Relaxed structures from a DFT study of interstitial H in amorphous In-Ga-Zn oxide (In:Ga:Zn = 3:1:1)

They can include metastable forms and reference structures, such as a clean host or a free molecule. Learned potentials proposed many of the starting structures, and made any amorphous part.

A periodic cell (Ga14HIn42O98Zn14, charge -1), relaxed in HSE06:
169
Lattice="12.9117 0 0 0 12.9117 0 0 0 12.9117" pbc="T T T"
O 2.394 5.424 0.018
O 7.902 2.832 0.057
O 10.622 3.028 0.204
O 12.199 5.896 0.284
O 10.092 7.932 0.271
In 12.145 1.724 0.517
O 2.142 8.246 0.452
O 10.915 12.755 0.683
O 8.982 5.576 0.759
O 4.839 8.78 0.753
O 8.019 12.472 0.77
In 6.086 11.319 0.871
Zn 8.547 9.033 0.976
In 3.666 6.833 1.063
O 0.8 0.522 1.173
O 12.057 9.585 1.245
O 3.805 11.48 1.183
Ga 7.143 5.987 1.395
In 3.918 0.746 1.5
In 7.038 1.5 1.492
In 0.854 5.186 1.457
In 12.762 11.591 1.465
In 9.247 3.682 1.699
O 5.317 5.694 1.687
In 10.835 6.444 1.719
O 3.057 2.744 1.754
Zn 0.832 8.609 1.828
O 7.431 7.712 2.186
O 5.765 0.086 2.305
O 9.315 10.246 2.317
In 9.542 12.449 2.357
O 8.969 1.682 2.564
O 5.918 2.921 2.61
O 10.871 4.545 2.598
O 0.205 6.949 2.632
In 5.544 8.688 2.718
O 2.846 5.819 2.799
O 1.095 10.399 2.83
In 4.198 4.146 2.902
O 7.804 4.855 2.858
O 6.45 10.527 2.884
Zn 11.009 9.693 3.033
Zn 2.962 11.102 2.964
In 1.546 2.054 3.216
O 11.413 11.765 3.188
O 2.868 0.214 3.287
O 12.328 1.779 3.293
O 0.823 4.13 3.288
O 3.678 9.323 3.341
O 10.013 7.34 3.41
Zn 8.117 10.232 3.866
Ga 6.765 3.862 4.038
Zn 6.21 12.249 4.013
In 11.829 3.716 4.178
In 8.024 7.173 4.164
In 1.36 6.131 4.283
O 8.283 12.185 4.276
Zn 9.208 2.061 4.451
O 3.172 2.753 4.531
O 5.722 7.69 4.503
O 11.858 8.946 4.59
In 12.204 0.081 4.657
O 5.179 4.503 4.803
Ga 11.165 7.286 4.852
In 0.783 9.843 4.858
O 7.354 2.362 4.967
O 12.198 5.801 5.062
In 3.327 0.728 5.348
O 1.145 0.885 5.266
O 1.88 7.947 5.331
In 3.93 8.933 5.341
O 8.243 8.986 5.287
O 10.007 3.608 5.352
O 7.572 5.597 5.405
O 10.446 0.881 5.514
O 2.565 10.685 5.523
O 5.111 12.633 5.496
Zn 5.704 6.231 5.75
H 5.521 9.905 5.804
O 12.686 11.385 5.932
O 12.473 3.121 6.223
O 1.677 5.134 6.227
In 9.135 12.369 6.19
In 3.518 4.005 6.253
O 10.042 7.202 6.321
O 3.965 6.169 6.645
Ga 0.854 1.984 6.715
Ga 7.056 2.121 6.727
In 9.098 5.086 6.668
Ga 9.418 8.905 6.793
O 10.026 10.695 6.856
Zn 10.59 2.481 7
In 12.634 5.127 7.001
O 2.629 2.174 7.133
Zn 6.369 9.214 7.086
O 7.612 0.332 7.285
O 5.385 1.744 7.369
In 2.211 7.15 7.35
Ga 2.506 10.682 7.37
O 3.381 9.027 7.534
O 8.04 3.365 7.597
O 6.039 7.316 7.617
O 3.252 12.35 7.642
In 5.437 12.475 7.576
In 11.962 10.813 7.782
O 10.867 4.451 7.851
O 0.204 6.944 7.862
O 4.538 4.176 8.145
O 8.173 9.1 8.144
O 5.655 10.565 8.311
O 10.07 1.174 8.379
O 0.338 1.299 8.359
Ga 4.773 6.025 8.425
O 1.019 10.254 8.357
O 8.724 5.774 8.631
O 11.031 9.003 8.616
In 2.272 0.802 8.885
Ga 5.044 2.631 8.968
O 3.301 6.887 9.232
In 7.399 7.372 9.193
Zn 7.433 4.28 9.276
In 8.098 0.752 9.378
Zn 4.074 8.793 9.426
Ga 10.172 4.749 9.538
In 12.202 7.489 9.639
O 11.947 11.769 9.629
O 6.029 12.875 9.697
In 11.642 1.011 9.761
O 6.12 5.699 9.75
O 3.748 1.794 9.919
O 6.677 2.549 9.928
In 9.551 9.789 9.856
O 8.394 11.557 10.206
In 6.402 10.797 10.255
O 11.218 3.324 10.423
O 5.862 8.74 10.362
O 0.699 6.074 10.528
In 0.822 10.618 10.453
O 2.196 12.382 10.49
O 10.887 6.121 10.574
O 8.673 8.068 10.641
O 8.81 4.362 10.842
O 2.634 9.281 10.775
O 9.396 1.113 11.04
In 4.442 0.263 11.197
O 12.582 8.891 11.154
In 2.286 7.113 11.291
O 12.768 0.989 11.513
In 12.413 4.67 11.567
Zn 5.377 5.528 11.552
Ga 9.448 2.847 11.724
In 9.104 6.471 11.827
O 10.251 10.378 11.768
O 4.982 11.224 11.783
Zn 6.235 2.719 11.882
O 4.663 3.809 11.857
O 4.301 7.067 11.896
In 9.424 12.212 12.139
Ga 1.379 0.129 12.157
Ga 5.961 8.281 12.202
O 2.916 1.131 12.494
O 6.918 6.648 12.457
Ga 11.357 9.132 12.521
In 2.81 3.32 12.628
O 1.131 11.187 12.562
O 7.144 9.736 12.743
In 3.157 10.042 12.714
O 5.57 1.087 12.8
O 0.649 3.399 12.902

A periodic cell (Ga14HIn42O98Zn14, charge -1), relaxed in r2SCAN:
169
Lattice="12.9117 0 0 0 12.9117 0 0 0 12.9117" pbc="T T T"
O 7.912 2.799 0.037
O 0.646 3.373 0.033
O 10.644 3.044 0.197
O 12.224 5.914 0.235
O 10.087 7.907 0.26
O 2.118 8.241 0.459
In 12.137 1.715 0.652
O 9 5.55 0.726
O 10.896 12.74 0.715
O 4.826 8.787 0.771
O 7.983 12.447 0.787
Zn 8.555 9.036 0.933
In 6.056 11.258 0.906
In 3.634 6.805 0.985
O 0.823 0.459 1.202
O 3.781 11.442 1.225
O 12.012 9.539 1.263
In 0.856 5.153 1.43
Ga 7.19 6.012 1.384
In 3.908 0.737 1.505
In 7.024 1.5 1.503
In 12.718 11.544 1.467
In 9.243 3.673 1.694
In 10.86 6.445 1.702
O 3.066 2.748 1.755
O 5.344 5.883 1.815
Zn 0.772 8.556 1.795
O 7.535 7.728 2.127
O 5.753 0.08 2.339
O 9.245 10.223 2.345
In 9.508 12.416 2.381
O 8.961 1.67 2.563
O 5.972 3.004 2.591
O 10.883 4.543 2.579
O 0.12 6.922 2.613
O 2.784 5.798 2.712
In 5.575 8.488 2.692
O 1.096 10.327 2.828
In 4.216 4.156 2.89
O 7.846 4.911 2.859
O 6.333 10.439 2.936
Zn 2.86 11.142 2.938
Zn 10.926 9.625 3.065
O 12.291 1.769 3.181
In 1.557 2.051 3.234
O 11.391 11.703 3.203
O 2.859 0.196 3.302
O 0.816 4.101 3.296
O 10.053 7.387 3.401
O 3.699 9.287 3.526
H 3.03 8.672 3.908
Zn 8.036 10.172 3.901
Zn 6.238 12.256 4.017
Ga 6.796 3.963 4.087
In 11.804 3.698 4.177
In 8.098 7.151 4.188
In 1.316 6.099 4.254
O 8.243 12.161 4.271
Zn 9.16 2.065 4.442
O 6.039 7.725 4.501
In 12.176 0.084 4.62
O 3.219 2.683 4.556
O 11.781 8.99 4.678
O 5.144 4.566 4.773
O 7.298 2.365 4.949
Ga 11.197 7.277 4.859
In 0.754 9.845 4.884
O 12.175 5.763 5.062
O 1.101 0.93 5.229
O 1.777 7.977 5.165
O 9.975 3.591 5.344
In 3.277 0.651 5.399
O 7.543 5.506 5.394
O 8.262 9.034 5.425
O 10.422 0.889 5.474
In 4.543 9.901 5.542
O 2.546 10.852 5.505
O 5.023 12.356 5.489
Zn 5.663 6.324 5.718
O 12.727 11.439 5.945
O 12.441 3.115 6.218
In 3.52 3.994 6.243
O 1.691 5.124 6.161
In 9.11 12.379 6.191
O 10.02 7.154 6.293
O 3.974 6.155 6.634
Ga 0.802 1.967 6.731
Ga 7.035 2.144 6.72
In 9.1 5.085 6.669
Ga 9.574 8.893 6.885
Zn 6.652 9.184 6.944
O 10.04 10.744 6.886
Zn 10.576 2.473 6.994
In 12.687 5.136 7.016
O 2.561 2.203 7.186
In 2.294 7.306 7.169
O 7.572 0.351 7.272
O 5.336 1.73 7.321
Ga 2.414 10.769 7.376
O 3.393 9.188 7.528
O 8.048 3.345 7.616
O 6.085 7.322 7.579
In 5.46 12.475 7.607
O 3.242 12.409 7.652
O 10.888 4.457 7.841
O 0.273 7.011 7.773
In 11.94 10.908 7.787
O 4.554 4.173 8.137
O 8.267 9.083 8.192
O 5.834 10.535 8.19
O 10.056 1.141 8.34
O 0.269 1.212 8.347
Ga 4.784 6.04 8.39
O 0.962 10.279 8.361
O 11.019 8.975 8.519
O 8.722 5.769 8.637
In 2.234 0.85 8.926
Ga 5.03 2.62 8.952
O 3.312 6.946 9.159
In 7.401 7.386 9.201
Zn 7.419 4.277 9.274
In 8.105 0.759 9.368
Zn 4.071 8.833 9.375
Ga 10.167 4.735 9.52
In 12.223 7.457 9.564
O 6.115 5.699 9.737
O 11.854 11.736 9.698
O 5.995 12.847 9.708
In 11.587 1.014 9.814
O 6.667 2.527 9.916
In 9.597 9.807 9.865
O 3.737 1.831 9.959
In 6.419 10.77 10.243
O 8.403 11.579 10.213
O 5.839 8.731 10.336
O 11.204 3.288 10.397
O 0.697 5.999 10.434
O 10.899 6.106 10.546
In 0.786 10.601 10.466
O 2.166 12.379 10.5
O 8.675 8.092 10.667
O 2.604 9.263 10.746
O 8.804 4.344 10.831
O 9.437 1.108 11.028
O 12.542 8.857 11.111
In 4.416 0.234 11.203
In 2.298 7.069 11.171
Zn 5.403 5.517 11.534
O 12.737 0.996 11.569
In 12.41 4.631 11.554
Ga 9.464 2.841 11.723
In 9.115 6.456 11.799
O 10.238 10.361 11.81
O 4.941 11.181 11.782
Zn 6.245 2.693 11.875
O 4.708 3.821 11.941
O 4.309 7.067 11.86
Ga 1.34 0.115 12.183
Ga 5.947 8.275 12.187
In 9.405 12.208 12.153
O 6.907 6.632 12.439
O 2.896 1.109 12.503
Ga 11.353 9.09 12.51
In 2.811 3.293 12.603
O 1.102 11.151 12.568
O 7.134 9.733 12.701
In 3.132 10.029 12.693
O 5.552 1.071 12.811
O 2.38 5.407 12.831

A periodic cell (Ga14HIn42O98Zn14, charge -1), relaxed in HSE06:
169
Lattice="12.9117 0 0 0 12.9117 0 0 0 12.9117" pbc="T T T"
O 7.89 2.816 0.053
O 10.609 3.003 0.212
O 12.189 5.863 0.249
O 10.1 7.906 0.259
In 12.136 1.715 0.545
O 2.134 8.249 0.475
O 8.99 5.545 0.724
O 10.89 12.735 0.689
O 4.824 8.751 0.791
O 7.99 12.455 0.777
In 6.068 11.283 0.898
In 3.642 6.8 1.001
Zn 8.553 9.02 0.951
O 0.784 0.488 1.178
O 12.018 9.576 1.24
O 3.785 11.441 1.22
In 0.848 5.163 1.419
Ga 7.165 5.994 1.365
In 3.912 0.744 1.503
In 7.02 1.507 1.508
In 12.713 11.573 1.458
In 9.233 3.67 1.702
O 5.325 5.752 1.702
In 10.842 6.42 1.704
O 3.072 2.751 1.756
Zn 0.765 8.575 1.787
O 7.506 7.711 2.103
O 5.753 0.079 2.322
O 9.257 10.235 2.344
In 9.511 12.426 2.362
O 8.953 1.664 2.569
O 5.964 2.965 2.63
O 10.857 4.528 2.598
O 0.135 6.92 2.587
O 2.817 5.816 2.743
In 5.584 8.553 2.704
O 1.076 10.351 2.837
In 4.23 4.161 2.881
O 7.821 4.897 2.851
O 6.351 10.468 2.921
Zn 2.842 11.16 2.927
Zn 10.953 9.674 3.046
In 1.552 2.072 3.233
O 11.392 11.749 3.19
O 2.848 0.223 3.285
O 12.327 1.772 3.278
O 0.808 4.12 3.26
O 10.029 7.337 3.398
O 3.691 9.313 3.52
H 3.037 8.691 3.898
Zn 8.048 10.173 3.898
Zn 6.232 12.274 4.019
Ga 6.793 3.945 4.099
In 8.073 7.1 4.144
In 11.818 3.706 4.181
In 1.321 6.112 4.239
O 8.242 12.154 4.277
O 6.029 7.612 4.407
Zn 9.181 2.058 4.454
O 3.186 2.712 4.545
In 12.185 0.082 4.649
O 11.798 8.971 4.62
O 5.144 4.546 4.779
Ga 11.18 7.278 4.843
In 0.753 9.839 4.887
O 7.326 2.367 4.972
O 12.182 5.777 5.046
O 1.761 7.974 5.179
O 1.12 0.894 5.273
In 3.284 0.706 5.378
O 10.002 3.587 5.355
O 7.562 5.491 5.4
O 8.255 8.982 5.377
O 10.421 0.864 5.5
In 4.524 9.921 5.549
O 2.53 10.827 5.535
O 5.013 12.449 5.489
Zn 5.66 6.314 5.724
O 12.682 11.4 5.943
O 1.687 5.127 6.139
O 12.47 3.13 6.228
In 3.513 4.012 6.236
In 9.109 12.356 6.181
O 10.055 7.161 6.31
O 3.964 6.148 6.645
Ga 0.835 1.984 6.73
Ga 7.065 2.134 6.738
In 9.109 5.079 6.674
Ga 9.521 8.88 6.846
O 10.021 10.717 6.879
Zn 10.593 2.484 7.003
In 12.685 5.157 6.993
Zn 6.59 9.173 6.963
O 2.607 2.18 7.154
In 2.297 7.307 7.175
O 7.605 0.34 7.285
O 5.378 1.724 7.346
Ga 2.415 10.752 7.402
O 8.07 3.341 7.623
O 6.071 7.301 7.589
O 3.368 9.168 7.57
In 5.456 12.483 7.608
O 3.258 12.373 7.694
O 10.903 4.478 7.841
O 0.294 6.989 7.808
In 11.924 10.871 7.798
O 4.544 4.162 8.132
O 8.248 9.052 8.177
O 5.839 10.564 8.211
O 10.072 1.176 8.377
O 0.319 1.28 8.369
Ga 4.77 6.023 8.4
O 0.952 10.283 8.374
O 8.726 5.76 8.635
O 11.016 8.988 8.563
In 2.257 0.832 8.917
Ga 5.037 2.621 8.955
O 3.309 6.928 9.175
In 7.391 7.36 9.195
Zn 7.434 4.272 9.279
In 8.109 0.748 9.375
Zn 4.063 8.811 9.402
Ga 10.185 4.741 9.523
In 12.229 7.479 9.575
O 6.111 5.687 9.735
O 11.899 11.772 9.667
O 6.006 12.86 9.716
In 11.622 1.024 9.784
O 3.749 1.806 9.944
O 6.669 2.532 9.921
In 9.55 9.771 9.86
In 6.399 10.785 10.24
O 8.391 11.559 10.212
O 11.23 3.312 10.409
O 5.839 8.747 10.354
O 0.701 6.051 10.477
O 10.902 6.126 10.538
In 0.789 10.616 10.469
O 2.175 12.383 10.502
O 8.651 8.063 10.661
O 8.823 4.346 10.833
O 2.605 9.271 10.775
O 9.398 1.108 11.042
O 12.548 8.879 11.117
In 4.426 0.245 11.208
In 2.308 7.088 11.192
O 12.754 0.985 11.533
In 12.43 4.656 11.532
Zn 5.388 5.522 11.538
Ga 9.435 2.838 11.735
In 9.124 6.453 11.805
O 10.225 10.359 11.778
O 4.955 11.204 11.794
Zn 6.226 2.7 11.876
O 4.673 3.814 11.89
O 4.299 7.071 11.87
In 9.4 12.2 12.14
Ga 1.358 0.116 12.172
Ga 5.955 8.275 12.198
O 6.908 6.632 12.428
O 2.903 1.112 12.509
Ga 11.345 9.108 12.501
In 2.811 3.303 12.62
O 1.112 11.167 12.57
O 7.121 9.732 12.735
In 3.135 10.028 12.707
O 5.547 1.082 12.818
O 0.652 3.378 12.898
O 2.375 5.411 12.864
